Relaxed point defects in SnS (Pnma)

Each is one defect in a periodic cell, named by the atoms that it adds and removes. Nearby atoms may have rearranged, and its site needn't be the most stable one. Unless it was free, the lattice is the bulk crystal's, which may come from another functional.

One S vacancy (S31Sn32), relaxed in HSE06+D3(BJ):
63
Lattice="0 7.8755 8.5427 0 15.751 0 -10.9668 -7.8755 0" pbc="T T T"
S -7.085 -3 0.091
S -7.096 0.984 0.063
S -7.085 4.969 0.091
Sn -9.39 8.86 0.304
Sn -9.659 -2.962 0.505
Sn -9.67 0.984 0.512
Sn -9.659 4.931 0.505
Sn -4.19 0.984 1.614
Sn -4.176 4.924 1.618
Sn -4.176 12.796 1.618
Sn -4.123 8.86 1.693
S -1.614 0.984 2.021
S -1.601 4.927 2.045
S -1.601 12.793 2.045
S -9.324 6.95 2.149
S -1.563 8.86 2.092
S -9.324 10.77 2.149
S -9.328 -0.985 2.226
S -9.328 2.954 2.226
Sn -6.751 -0.982 2.629
Sn -6.751 2.95 2.629
Sn -6.769 6.897 2.627
Sn -6.769 10.823 2.627
Sn -1.267 2.946 3.736
Sn -1.267 14.774 3.736
Sn -1.301 6.874 3.802
Sn -1.301 10.846 3.802
S -3.839 2.95 4.169
S -3.883 6.889 4.203
S -3.883 10.831 4.203
S -3.839 14.77 4.169
S -7.074 4.939 4.329
S -7.074 12.781 4.329
S -7.066 0.984 4.365
S -7.085 8.86 4.376
Sn -9.65 0.984 4.732
Sn -9.652 4.944 4.73
Sn -9.652 12.776 4.73
Sn -9.661 8.86 4.769
Sn -4.223 4.877 5.91
Sn -4.186 8.86 5.927
Sn -4.223 12.843 5.91
Sn -4.13 16.735 5.886
S -1.632 4.94 6.347
S -1.613 8.86 6.316
S -1.632 12.78 6.347
S -1.557 16.735 6.31
S -9.331 2.979 6.448
S -9.331 14.741 6.448
S -9.345 6.869 6.484
S -9.345 10.85 6.484
Sn -6.774 6.866 6.901
Sn -6.774 10.854 6.901
Sn -6.834 2.733 7.117
Sn -6.834 14.986 7.117
Sn -1.27 14.755 8.03
Sn -1.27 18.716 8.03
Sn -1.232 6.929 8.062
Sn -1.232 10.791 8.062
S -3.836 6.881 8.453
S -3.836 10.839 8.453
S -3.848 14.801 8.481
S -3.848 18.67 8.481
